Relaxed structures from a DFT study of S on C's site at the C core of the basal 90° Shockley partial in SiC (P63mc)

They can include metastable forms and reference structures, such as a clean host or a free molecule. Learned potentials proposed many of the starting structures, and made any amorphous part.

The defect in the dipole's cell (C447SSi448, charge +1, net moment 1 μB), relaxed in r2SCAN:
896
Lattice="19.5527 -20.1928 -1.5565 17.7566 20.1928 1.5522 0 0 12.3107" pbc="T T T"
C 8.874 -5.503 -0.052
Si 8.854 -2.424 -0.105
C 17.578 -17.964 -0.01
Si 19.368 -17.341 -0.003
C 19.455 -15.448 -0.006
Si 15.939 -14.793 -0.009
Si 21.243 -14.824 -0.005
C 15.97 -12.902 -0.01
C 21.284 -12.921 -0.01
Si 14.206 -12.273 -0.011
Si 19.512 -12.287 -0.01
Si 24.852 -12.31 -0.016
C 14.204 -10.398 -0.014
C 19.521 -10.395 -0.012
C 24.866 -10.399 -0.013
Si 12.428 -9.789 -0.014
Si 17.744 -9.765 -0.012
Si 23.084 -9.756 -0.012
Si 28.432 -9.76 -0.015
C 12.41 -7.911 -0.02
C 17.721 -7.871 -0.014
C 23.076 -7.845 -0.012
C 28.441 -7.832 -0.009
Si 8.876 -7.357 -0.03
Si 14.172 -7.285 -0.015
Si 19.492 -7.241 -0.013
Si 24.858 -7.198 -0.01
Si 30.233 -7.204 -0.017
C 14.129 -5.403 -0.014
C 19.438 -5.35 -0.014
C 24.83 -5.286 -0.006
C 30.258 -5.288 -0.02
Si 10.62 -4.883 -0.015
Si 5.397 -4.819 -0.009
Si 15.877 -4.747 -0.015
Si 21.205 -4.706 -0.014
Si 32.078 -4.688 -0.01
Si 26.619 -4.618 0.029
C 10.601 -3.015 -0.02
C 5.48 -2.931 0
C 15.77 -2.85 -0.014
C 21.089 -2.81 -0.018
C 32.16 -2.783 -0.014
Si 13.987 -2.252 -0.006
Si 3.776 -2.242 0.025
Si 19.273 -2.197 -0.015
Si 24.646 -2.116 0.008
Si 30.373 -2.106 -0.028
C 13.782 -0.355 0.003
C 19.065 -0.311 -0.013
C 36.006 -0.303 0
C 26.565 -2.684 0.089
C 4.035 -0.35 0.089
Si 5.908 0.232 0.143
Si 12.048 0.328 0.184
Si 27.173 0.538 0.368
Si 9.298 0.227 1.331
C 8.034 -3.077 1.43
Si 25.084 0.535 1.398
C 20.229 -17.98 1.54
Si 22.036 -17.362 1.546
C 22.119 -15.466 1.536
C 16.806 -15.43 1.53
Si 23.918 -14.851 1.529
Si 18.584 -14.807 1.531
C 13.326 -12.88 1.528
C 18.623 -12.911 1.529
C 23.954 -12.94 1.525
Si 16.857 -12.28 1.527
Si 22.178 -12.295 1.528
C 11.549 -10.408 1.525
C 16.86 -10.395 1.525
C 22.191 -10.394 1.527
C 27.539 -10.409 1.524
Si 9.771 -9.809 1.525
Si 15.085 -9.776 1.525
Si 20.409 -9.762 1.527
Si 25.759 -9.754 1.526
C 9.761 -7.942 1.515
C 15.063 -7.89 1.522
C 20.392 -7.861 1.526
C 25.762 -7.832 1.528
Si 11.524 -7.323 1.523
Si 16.826 -7.256 1.524
Si 22.169 -7.226 1.527
Si 27.548 -7.187 1.534
C 6.238 -5.472 1.529
C 11.499 -5.453 1.522
C 16.772 -5.368 1.523
C 22.12 -5.331 1.526
C 27.556 -5.268 1.545
Si 8.006 -4.908 1.488
Si 13.235 -4.785 1.521
Si 18.53 -4.726 1.524
Si 23.894 -4.676 1.53
Si 29.383 -4.655 1.533
C 13.15 -2.887 1.524
C 18.414 -2.831 1.523
C 23.778 -2.781 1.531
C 29.453 -2.758 1.533
Si 11.376 -2.302 1.52
Si 16.615 -2.216 1.529
Si 21.945 -2.175 1.526
Si 33.113 -2.172 1.53
C 16.4 -0.328 1.541
C 21.7 -0.292 1.522
C 33.357 -0.279 1.503
Si 19.906 0.33 1.529
Si 35.157 0.337 1.529
Si 29.926 0.396 1.525
C 8.959 2.112 1.458
C 14.39 2.183 1.536
C 19.732 2.222 1.532
C 24.915 2.387 1.547
Si 10.742 2.778 1.529
Si 16.167 2.829 1.535
Si 21.477 2.866 1.533
Si 31.858 2.896 1.546
C 5.249 4.694 1.544
C 10.69 4.669 1.53
C 16.073 4.716 1.535
C 21.401 4.75 1.541
C 31.922 4.782 1.544
Si 7.055 5.308 1.517
Si 12.473 5.326 1.535
Si 17.846 5.359 1.537
Si 23.151 5.404 1.549
Si 28.428 5.459 1.548
C 7.078 7.228 1.53
C 12.446 7.231 1.537
C 17.8 7.253 1.54
C 23.12 7.282 1.547
C 28.427 7.325 1.543
Si 10.655 7.857 1.536
Si 16.016 7.875 1.541
Si 21.343 7.887 1.543
Si 26.652 7.915 1.548
C 10.657 9.773 1.541
C 16.007 9.767 1.543
C 21.327 9.763 1.543
C 26.643 9.777 1.54
Si 14.229 10.405 1.543
Si 19.556 10.396 1.544
Si 24.865 10.38 1.542
C 24.861 12.249 1.54
C 14.249 12.31 1.547
C 19.567 12.286 1.547
Si 16.037 12.931 1.548
Si 21.34 12.895 1.547
C 2.878 -2.874 1.554
Si 6.348 -2.37 1.56
Si 27.662 -2.092 1.606
C 11.114 -0.406 1.574
C 1.334 -0.318 1.561
Si 3.138 0.301 1.583
Si 14.591 0.292 1.571
C 3.35 2.192 1.562
C 30.084 2.29 1.559
Si 5.178 2.793 1.559
Si 26.666 2.992 1.6
C 26.668 4.848 1.572
C 16.091 14.824 1.553
C 21.38 14.778 1.551
Si 17.885 15.45 1.555
C 17.998 17.346 1.563
Si 16.25 17.995 1.558
C 28.156 -0.238 1.736
C 6.722 -0.537 1.805
C 8.245 -0.545 2.588
Si 8.785 -2.371 2.944
C 8.874 -5.494 3.038
Si 10.607 -4.835 3.05
C 10.561 -2.937 3.049
Si 24.687 -2.12 3.04
C 24.417 -0.237 2.995
C 30.818 -0.248 3.016
Si 22.565 0.36 3.04
Si 7.93 2.731 3.003
C 7.952 4.647 3.039
C 17.572 -17.963 3.07
Si 19.363 -17.34 3.075
C 19.452 -15.447 3.071
Si 15.95 -14.78 3.069
Si 21.24 -14.821 3.072
C 15.977 -12.895 3.068
C 21.282 -12.92 3.068
Si 14.209 -12.276 3.068
Si 19.511 -12.287 3.068
Si 24.853 -12.31 3.062
C 14.206 -10.401 3.065
C 19.52 -10.395 3.066
C 24.867 -10.399 3.065
Si 12.431 -9.794 3.063
Si 17.742 -9.766 3.065
Si 23.084 -9.756 3.066
Si 28.432 -9.759 3.065
C 12.416 -7.921 3.056
C 17.72 -7.872 3.063
C 23.077 -7.845 3.065
C 28.441 -7.831 3.074
Si 8.879 -7.352 3.055
Si 14.172 -7.283 3.058
Si 19.491 -7.242 3.064
Si 24.859 -7.2 3.067
Si 30.233 -7.204 3.076
C 14.129 -5.401 3.054
C 19.436 -5.351 3.063
C 24.832 -5.29 3.066
C 30.26 -5.289 3.084
Si 5.394 -4.827 3.079
Si 15.874 -4.745 3.061
Si 21.202 -4.708 3.064
Si 32.084 -4.696 3.076
Si 26.622 -4.621 3.074
C 5.476 -2.949 3.1
C 15.767 -2.849 3.062
C 21.083 -2.815 3.062
C 32.179 -2.801 3.081
C 26.573 -2.688 3.076
Si 3.768 -2.251 3.097
Si 13.976 -2.246 3.07
Si 19.27 -2.199 3.063
Si 30.41 -2.11 3.071
C 3.957 -0.352 3.127
C 13.696 -0.362 3.115
C 19.056 -0.314 3.059
C 35.994 -0.301 3.081
Si 0.495 0.321 3.102
Si 17.262 0.315 3.068
Si 32.56 0.362 3.054
C 6.064 2.129 3.086
C 11.664 2.125 3.081
C 17.079 2.207 3.068
C 22.361 2.247 3.074
C 32.71 2.257 3.079
C 27.529 2.379 3.146
Si 13.46 2.791 3.08
Si 18.836 2.847 3.069
Si 24.077 2.93 3.097
Si 34.484 2.872 3.08
Si 29.278 3 3.093
C 13.38 4.685 3.073
C 18.746 4.732 3.075
C 24.034 4.801 3.098
C 29.302 4.853 3.083
Si 9.755 5.288 3.066
Si 15.163 5.341 3.076
Si 20.507 5.375 3.078
Si 25.786 5.445 3.106
Si 31.071 5.438 3.083
C 9.758 7.212 3.074
C 15.124 7.242 3.078
C 20.465 7.263 3.081
C 25.771 7.312 3.091
Si 7.976 7.865 3.072
Si 13.335 7.866 3.079
Si 18.686 7.88 3.08
Si 23.995 7.902 3.085
Si 29.311 7.919 3.082
C 13.332 9.769 3.082
C 18.671 9.766 3.082
C 23.981 9.769 3.081
Si 11.552 10.422 3.081
Si 16.898 10.402 3.082
Si 22.207 10.386 3.083
C 11.566 12.344 3.085
C 16.915 12.298 3.086
C 22.208 12.264 3.085
Si 18.695 12.918 3.087
Si 23.979 12.857 3.081
Si 13.364 12.953 3.085
C 18.746 14.807 3.092
C 13.408 14.852 3.087
Si 20.529 15.425 3.093
Si 15.217 15.468 3.091
C 15.323 17.366 3.093
Si 18.901 17.979 3.104
Si 5.746 0.237 3.179
Si 11.809 0.227 3.179
Si 27.877 0.566 3.441
Si 8.304 0.209 4.356
C 8.045 -3.017 4.527
Si 29.97 0.542 4.473
C 8.789 2.079 4.526
C 20.226 -17.977 4.614
Si 22.032 -17.357 4.62
C 22.118 -15.463 4.61
C 16.804 -15.433 4.609
Si 18.583 -14.808 4.611
Si 23.916 -14.848 4.605
C 13.324 -12.887 4.607
C 18.623 -12.911 4.608
C 23.953 -12.938 4.602
Si 16.857 -12.28 4.607
Si 22.178 -12.295 4.606
C 11.55 -10.41 4.602
C 16.86 -10.395 4.605
C 22.191 -10.394 4.605
C 27.538 -10.41 4.601
Si 9.773 -9.813 4.601
Si 15.085 -9.774 4.602
Si 20.41 -9.761 4.604
Si 25.76 -9.753 4.604
C 9.765 -7.95 4.59
C 15.062 -7.888 4.599
C 20.393 -7.859 4.603
C 25.76 -7.83 4.607
Si 11.526 -7.326 4.588
Si 16.825 -7.256 4.6
Si 22.171 -7.223 4.604
Si 27.543 -7.178 4.613
C 6.249 -5.468 4.609
C 11.505 -5.458 4.578
C 16.772 -5.369 4.599
C 22.127 -5.325 4.603
C 27.534 -5.244 4.624
Si 8.01 -4.878 4.571
Si 13.245 -4.798 4.595
Si 18.529 -4.726 4.601
Si 23.906 -4.669 4.603
Si 29.337 -4.604 4.609
C 2.878 -2.868 4.635
C 13.176 -2.914 4.598
C 18.415 -2.832 4.601
C 23.813 -2.766 4.594
C 29.335 -2.63 4.606
Si 11.406 -2.368 4.614
Si 6.359 -2.305 4.633
Si 16.619 -2.216 4.6
Si 21.957 -2.173 4.594
Si 33.123 -2.173 4.612
C 16.419 -0.328 4.602
C 21.704 -0.293 4.569
C 33.356 -0.281 4.609
Si 14.613 0.292 4.61
Si 19.91 0.33 4.586
Si 35.152 0.339 4.622
Si 25.124 0.387 4.595
C 3.363 2.188 4.646
C 14.409 2.184 4.605
C 19.729 2.221 4.605
C 24.962 2.285 4.629
C 30.142 2.392 4.622
Si 10.679 2.692 4.595
Si 5.196 2.783 4.644
Si 16.174 2.831 4.606
Si 21.472 2.867 4.609
Si 31.892 2.938 4.619
C 10.655 4.623 4.607
C 5.255 4.687 4.625
C 16.078 4.717 4.612
C 21.398 4.752 4.616
C 26.665 4.835 4.648
C 31.941 4.811 4.62
Si 7.06 5.299 4.598
Si 12.455 5.302 4.61
Si 17.848 5.361 4.614
Si 23.145 5.417 4.624
Si 28.428 5.448 4.631
C 7.08 7.223 4.609
C 12.437 7.219 4.614
C 17.802 7.253 4.618
C 23.116 7.29 4.624
C 28.427 7.317 4.623
Si 10.653 7.86 4.613
Si 16.017 7.875 4.617
Si 21.341 7.89 4.621
Si 26.652 7.913 4.626
C 10.657 9.775 4.618
C 16.007 9.767 4.62
C 21.325 9.765 4.622
C 26.643 9.774 4.617
Si 14.229 10.408 4.62
Si 19.555 10.396 4.622
Si 24.866 10.38 4.62
C 24.863 12.25 4.618
C 14.248 12.313 4.624
C 19.565 12.285 4.626
Si 16.037 12.932 4.625
Si 21.339 12.894 4.625
C 16.09 14.826 4.629
C 21.377 14.774 4.631
Si 17.884 15.451 4.632
C 17.996 17.349 4.64
Si 16.245 17.996 4.635
Si 27.382 -2.064 4.672
C 6.563 -0.406 4.731
C 1.349 -0.317 4.651
Si 3.166 0.297 4.681
Si 26.672 2.974 4.674
C 11.006 -0.537 4.811
C 26.897 -0.232 4.797
C 9.472 -0.557 5.546
Si 8.965 -2.392 5.99
C 17.577 -17.964 6.146
Si 15.94 -14.794 6.147
C 15.971 -12.903 6.145
C 21.284 -12.92 6.146
Si 14.207 -12.275 6.144
Si 19.512 -12.287 6.146
Si 24.852 -12.31 6.14
C 14.206 -10.4 6.141
C 19.521 -10.395 6.143
C 24.866 -10.399 6.143
Si 12.43 -9.793 6.14
Si 17.743 -9.765 6.142
Si 23.084 -9.756 6.144
Si 28.432 -9.76 6.141
C 12.413 -7.918 6.133
C 17.721 -7.871 6.14
C 23.076 -7.845 6.144
C 28.441 -7.832 6.147
Si 8.879 -7.36 6.125
Si 14.172 -7.285 6.137
Si 19.492 -7.241 6.141
Si 24.858 -7.198 6.146
Si 30.233 -7.204 6.139
C 8.886 -5.51 6.102
C 14.131 -5.404 6.136
C 19.439 -5.35 6.139
C 24.83 -5.286 6.149
C 30.258 -5.288 6.135
Si 10.639 -4.894 6.13
Si 5.397 -4.817 6.145
Si 15.878 -4.749 6.138
Si 21.206 -4.707 6.14
Si 32.078 -4.688 6.146
C 10.65 -3.059 6.138
C 15.78 -2.855 6.14
C 21.092 -2.811 6.135
C 32.16 -2.783 6.142
Si 14 -2.253 6.135
Si 19.278 -2.198 6.136
Si 30.373 -2.106 6.128
C 13.806 -0.361 6.149
C 19.077 -0.312 6.134
C 24.238 -0.262 6.098
C 30.64 -0.215 6.08
Si 17.277 0.316 6.135
Si 22.497 0.351 6.121
Si 32.493 0.373 6.127
C 11.7 2.125 6.122
C 17.083 2.207 6.144
C 22.351 2.246 6.145
Si 7.95 2.725 6.11
Si 13.48 2.805 6.133
Si 18.84 2.845 6.147
C 7.959 4.645 6.136
C 13.389 4.694 6.147
Si 9.758 5.291 6.141
Si 15.169 5.346 6.149
Si 7.977 7.865 6.15
Si 19.367 -17.341 6.153
C 19.454 -15.448 6.15
Si 21.242 -14.823 6.151
Si 26.619 -4.618 6.185
C 5.477 -2.931 6.156
C 26.565 -2.684 6.244
Si 3.775 -2.24 6.18
Si 24.646 -2.116 6.163
C 4.037 -0.347 6.244
C 36.002 -0.303 6.154
Si 12.007 0.234 6.16
Si 0.486 0.324 6.174
C 6.096 2.14 6.202
C 32.698 2.258 6.158
C 27.517 2.355 6.225
Si 24.071 2.934 6.15
Si 29.27 2.948 6.176
Si 34.48 2.869 6.162
C 18.748 4.732 6.152
C 24.031 4.803 6.156
C 29.295 4.822 6.169
Si 20.508 5.375 6.156
Si 25.786 5.442 6.18
Si 31.065 5.426 6.161
C 9.759 7.214 6.15
C 15.127 7.244 6.154
C 20.466 7.262 6.159
C 25.771 7.31 6.167
Si 13.337 7.866 6.152
Si 18.687 7.881 6.157
Si 23.995 7.901 6.163
Si 29.312 7.919 6.159
C 13.334 9.768 6.157
C 18.671 9.766 6.16
C 23.982 9.768 6.159
Si 11.555 10.417 6.158
Si 16.898 10.402 6.16
Si 22.209 10.387 6.16
C 11.572 12.333 6.163
C 16.914 12.299 6.164
C 22.212 12.267 6.162
Si 18.694 12.918 6.165
Si 23.985 12.859 6.159
Si 13.366 12.95 6.165
C 13.413 14.849 6.169
C 18.745 14.808 6.17
Si 20.528 15.428 6.172
Si 15.219 15.467 6.169
C 15.328 17.365 6.174
Si 18.901 17.98 6.184
Si 5.911 0.243 6.309
Si 27.173 0.538 6.523
Si 9.418 0.208 7.389
C 8.062 -3.035 7.535
Si 8.018 -4.886 7.619
Si 25.083 0.535 7.554
C 8.983 2.094 7.587
Si 10.763 2.778 7.645
C 20.229 -17.98 7.696
Si 22.036 -17.362 7.701
C 22.119 -15.466 7.692
C 16.806 -15.43 7.686
Si 23.918 -14.851 7.686
Si 18.584 -14.807 7.687
C 13.327 -12.88 7.684
C 18.623 -12.911 7.684
C 23.954 -12.94 7.682
Si 16.857 -12.281 7.683
Si 22.178 -12.295 7.684
C 11.55 -10.408 7.681
C 16.86 -10.396 7.681
C 22.191 -10.395 7.683
C 27.54 -10.41 7.679
Si 9.772 -9.812 7.68
Si 15.085 -9.777 7.68
Si 20.409 -9.762 7.682
Si 25.76 -9.755 7.681
C 9.764 -7.946 7.67
C 15.064 -7.892 7.676
C 20.392 -7.861 7.681
C 25.762 -7.833 7.684
Si 11.529 -7.335 7.676
Si 16.827 -7.258 7.678
Si 22.169 -7.226 7.682
Si 27.548 -7.187 7.69
C 6.248 -5.462 7.679
C 11.512 -5.472 7.674
C 16.776 -5.37 7.677
C 22.12 -5.331 7.682
C 27.556 -5.268 7.701
Si 13.246 -4.794 7.673
Si 18.534 -4.727 7.678
Si 23.894 -4.676 7.685
Si 29.383 -4.655 7.688
C 2.874 -2.875 7.706
C 13.177 -2.898 7.678
C 18.424 -2.833 7.677
C 23.779 -2.782 7.686
C 29.453 -2.758 7.689
Si 6.361 -2.361 7.697
Si 11.411 -2.321 7.655
Si 16.631 -2.218 7.675
Si 21.945 -2.175 7.681
Si 33.112 -2.172 7.686
C 11.201 -0.424 7.686
C 1.327 -0.317 7.712
C 16.444 -0.329 7.677
C 21.7 -0.293 7.678
C 33.356 -0.279 7.659
Si 3.127 0.303 7.731
Si 14.66 0.298 7.669
Si 19.907 0.329 7.683
Si 35.155 0.337 7.684
Si 29.926 0.396 7.68
C 3.348 2.195 7.716
C 14.409 2.188 7.679
C 19.732 2.221 7.687
C 30.084 2.29 7.714
C 24.914 2.387 7.703
Si 5.176 2.8 7.713
Si 16.179 2.835 7.682
Si 21.477 2.866 7.688
Si 31.858 2.895 7.701
C 5.248 4.698 7.7
C 10.694 4.669 7.677
C 16.079 4.721 7.689
C 21.401 4.75 7.696
C 26.667 4.848 7.728
C 31.922 4.782 7.7
Si 7.056 5.306 7.674
Si 12.477 5.329 7.684
Si 17.85 5.362 7.691
Si 23.152 5.404 7.704
Si 28.428 5.459 7.703
C 7.079 7.227 7.687
C 12.447 7.233 7.691
C 17.802 7.254 7.695
C 23.12 7.282 7.702
C 28.427 7.324 7.698
Si 10.655 7.858 7.691
Si 16.018 7.877 7.694
Si 21.344 7.887 7.698
Si 26.652 7.914 7.704
C 10.658 9.773 7.697
C 16.007 9.768 7.698
C 21.327 9.764 7.699
C 26.643 9.775 7.695
Si 14.229 10.406 7.698
Si 19.556 10.396 7.699
Si 24.866 10.379 7.698
C 24.863 12.247 7.696
C 14.248 12.31 7.703
C 19.567 12.286 7.703
Si 16.036 12.931 7.703
Si 21.341 12.896 7.702
C 16.09 14.824 7.708
C 21.38 14.778 7.706
Si 17.883 15.45 7.71
C 17.994 17.345 7.718
Si 16.247 17.995 7.713
Si 27.661 -2.092 7.761
Si 26.666 2.992 7.755
C 6.747 -0.528 7.938
C 28.156 -0.238 7.892
C 8.293 -0.536 8.677
Si 8.789 -2.372 9.078
Si 12.095 0.328 9.058
Si 7.946 2.707 9.146
C 17.573 -17.963 9.226
Si 19.364 -17.34 9.231
C 19.452 -15.447 9.227
Si 15.95 -14.78 9.225
Si 21.24 -14.822 9.228
C 15.977 -12.895 9.223
C 21.282 -12.92 9.223
Si 14.209 -12.276 9.223
Si 19.511 -12.287 9.224
Si 24.855 -12.313 9.217
C 14.207 -10.401 9.221
C 19.52 -10.395 9.222
C 24.867 -10.401 9.22
Si 12.432 -9.795 9.22
Si 17.743 -9.767 9.221
Si 23.085 -9.757 9.221
Si 28.432 -9.759 9.22
C 12.417 -7.921 9.215
C 17.72 -7.872 9.219
C 23.077 -7.846 9.221
C 28.441 -7.831 9.229
Si 8.875 -7.351 9.204
Si 14.176 -7.289 9.213
Si 19.491 -7.242 9.22
Si 24.859 -7.2 9.222
Si 30.233 -7.204 9.231
C 8.868 -5.49 9.181
C 14.138 -5.407 9.208
C 19.436 -5.351 9.22
C 24.832 -5.29 9.222
C 30.26 -5.289 9.24
Si 10.606 -4.865 9.181
Si 5.395 -4.824 9.227
Si 15.884 -4.749 9.215
Si 21.203 -4.709 9.22
Si 32.084 -4.696 9.232
Si 26.622 -4.621 9.229
C 10.562 -2.966 9.171
C 5.477 -2.948 9.235
C 15.786 -2.853 9.216
C 21.085 -2.816 9.219
C 32.179 -2.801 9.237
C 26.573 -2.688 9.232
Si 3.767 -2.251 9.242
Si 14.01 -2.25 9.204
Si 19.273 -2.199 9.22
Si 24.686 -2.12 9.196
Si 30.41 -2.11 9.226
C 13.828 -0.353 9.215
C 19.059 -0.314 9.217
C 35.993 -0.301 9.236
C 24.415 -0.237 9.151
C 30.818 -0.248 9.171
Si 17.269 0.316 9.223
Si 22.562 0.36 9.197
Si 32.561 0.362 9.21
C 6.067 2.128 9.233
C 11.718 2.159 9.197
C 17.081 2.208 9.224
C 22.359 2.247 9.23
C 32.71 2.257 9.234
Si 13.5 2.83 9.221
Si 18.838 2.847 9.224
Si 34.484 2.872 9.236
Si 29.278 3 9.248
C 7.96 4.631 9.191
C 13.396 4.706 9.225
C 18.748 4.733 9.23
C 29.302 4.853 9.238
Si 9.76 5.28 9.216
Si 15.175 5.354 9.229
Si 20.508 5.376 9.234
Si 31.071 5.438 9.238
C 9.76 7.206 9.229
C 15.129 7.249 9.233
C 20.465 7.263 9.236
C 25.771 7.311 9.247
Si 7.978 7.863 9.227
Si 13.337 7.868 9.233
Si 18.687 7.882 9.235
Si 23.995 7.902 9.241
Si 29.312 7.919 9.238
C 13.332 9.77 9.237
C 18.671 9.767 9.237
C 23.982 9.768 9.237
Si 11.552 10.422 9.236
Si 16.898 10.402 9.237
Si 22.209 10.388 9.238
C 11.566 12.344 9.241
C 16.915 12.299 9.241
C 22.212 12.268 9.24
Si 18.694 12.918 9.242
Si 23.984 12.862 9.234
Si 13.364 12.953 9.24
C 18.745 14.807 9.247
C 13.408 14.852 9.243
Si 20.528 15.425 9.247
Si 15.216 15.468 9.246
C 15.322 17.366 9.249
C 3.945 -0.352 9.264
Si 5.729 0.242 9.298
Si 0.494 0.321 9.257
C 27.529 2.379 9.302
Si 24.076 2.93 9.253
C 24.034 4.801 9.254
Si 25.786 5.445 9.262
Si 18.898 17.979 9.257
Si 27.877 0.566 9.597
Si 8.262 0.198 10.523
Si 29.969 0.542 10.629
C 9.763 -7.942 10.744
Si 11.524 -7.322 10.746
C 11.501 -5.441 10.736
Si 8.004 -4.876 10.717
Si 13.263 -4.817 10.748
C 8.034 -3.015 10.666
C 13.198 -2.921 10.745
C 23.812 -2.766 10.75
Si 11.417 -2.555 10.732
S 11.028 -0.422 10.741
C 21.7 -0.293 10.728
Si 19.904 0.329 10.747
C 8.807 2.055 10.685
Si 10.697 2.684 10.736
C 20.229 -17.979 10.769
Si 22.035 -17.361 10.775
C 22.119 -15.465 10.765
C 16.804 -15.432 10.764
Si 23.918 -14.851 10.76
Si 18.583 -14.809 10.766
C 13.323 -12.886 10.762
C 18.623 -12.912 10.763
C 23.954 -12.94 10.756
Si 16.857 -12.28 10.763
Si 22.178 -12.296 10.761
C 11.549 -10.407 10.759
C 16.86 -10.395 10.761
C 22.191 -10.395 10.76
C 27.539 -10.412 10.756
Si 9.772 -9.809 10.756
Si 15.085 -9.774 10.759
Si 20.41 -9.761 10.76
Si 25.76 -9.754 10.759
C 15.062 -7.888 10.756
C 20.393 -7.859 10.759
C 25.761 -7.831 10.762
Si 16.826 -7.256 10.758
Si 22.171 -7.223 10.76
Si 27.543 -7.178 10.768
C 6.246 -5.467 10.76
C 16.773 -5.368 10.757
C 22.127 -5.325 10.759
C 27.534 -5.244 10.78
Si 18.531 -4.726 10.758
Si 23.906 -4.669 10.759
Si 29.337 -4.604 10.765
C 2.882 -2.867 10.787
C 18.415 -2.832 10.759
C 29.335 -2.63 10.761
Si 6.342 -2.305 10.77
Si 16.621 -2.215 10.76
Si 21.956 -2.173 10.752
Si 33.123 -2.173 10.768
Si 27.382 -2.064 10.827
C 6.503 -0.408 10.834
C 1.35 -0.318 10.804
C 16.421 -0.326 10.766
C 33.357 -0.281 10.765
Si 3.168 0.295 10.832
Si 14.629 0.308 10.77
Si 35.154 0.338 10.778
Si 25.124 0.387 10.751
C 3.366 2.185 10.799
C 14.41 2.196 10.763
C 19.727 2.221 10.763
C 24.961 2.285 10.784
C 30.142 2.393 10.777
Si 5.2 2.777 10.796
Si 16.181 2.836 10.764
Si 21.47 2.866 10.766
Si 31.892 2.938 10.775
Si 26.672 2.974 10.829
C 10.665 4.612 10.756
C 5.257 4.683 10.78
C 16.081 4.722 10.767
C 21.398 4.751 10.772
C 26.665 4.835 10.804
C 31.941 4.811 10.776
Si 7.063 5.29 10.751
Si 12.462 5.307 10.763
Si 17.851 5.363 10.77
Si 23.145 5.417 10.78
Si 28.428 5.448 10.787
C 7.081 7.218 10.763
C 12.438 7.22 10.769
C 17.803 7.255 10.773
C 23.116 7.29 10.779
C 28.427 7.318 10.779
Si 10.653 7.858 10.768
Si 16.02 7.879 10.773
Si 21.341 7.89 10.776
Si 26.652 7.913 10.782
C 10.657 9.773 10.773
C 16.007 9.77 10.776
C 21.326 9.766 10.776
C 26.643 9.775 10.773
Si 14.23 10.409 10.776
Si 19.555 10.397 10.777
Si 24.866 10.38 10.775
C 14.248 12.313 10.779
C 19.566 12.286 10.78
C 24.862 12.251 10.772
Si 16.037 12.932 10.78
Si 21.34 12.895 10.78
C 16.09 14.826 10.784
C 21.379 14.775 10.783
Si 17.884 15.451 10.787
C 17.996 17.349 10.795
Si 16.245 17.996 10.791
C 26.897 -0.232 10.952
C 8.887 -0.591 12.056
C 30.64 -0.215 12.236
C 24.238 -0.261 12.254
Si 0.492 0.322 12.331
Si 17.259 0.316 12.308
Si 22.497 0.351 12.277
Si 32.494 0.373 12.283
C 11.703 2.157 12.301
C 17.077 2.207 12.307
C 22.351 2.246 12.301
C 32.698 2.258 12.313
Si 7.95 2.718 12.271
Si 13.49 2.825 12.298
Si 18.837 2.845 12.305
Si 24.071 2.934 12.306
Si 29.27 2.949 12.331
Si 34.48 2.869 12.317
C 7.961 4.639 12.289
C 13.391 4.703 12.304
C 18.747 4.731 12.309
C 24.031 4.803 12.312
C 29.295 4.822 12.324
Si 9.76 5.283 12.296
Si 15.172 5.351 12.305
Si 20.507 5.374 12.312
Si 25.785 5.443 12.335
Si 31.064 5.427 12.316
C 9.761 7.208 12.304
C 15.128 7.247 12.309
C 20.465 7.262 12.314
C 25.77 7.31 12.323
Si 7.978 7.862 12.303
Si 13.337 7.866 12.308
Si 18.686 7.881 12.314
Si 23.994 7.902 12.318
Si 29.311 7.921 12.315
C 13.334 9.767 12.312
C 18.671 9.766 12.316
C 23.982 9.769 12.314
Si 11.554 10.417 12.313
Si 16.898 10.402 12.316
Si 22.208 10.388 12.316
C 11.572 12.332 12.318
C 16.915 12.299 12.319
C 22.211 12.267 12.317
Si 18.695 12.919 12.32
Si 23.983 12.86 12.313
Si 13.366 12.95 12.32
C 13.414 14.849 12.325
C 18.747 14.808 12.325
Si 20.53 15.428 12.326
Si 15.22 15.467 12.325
C 15.329 17.365 12.33
Si 18.904 17.979 12.338
C 6.1 2.131 12.355
C 27.517 2.355 12.38
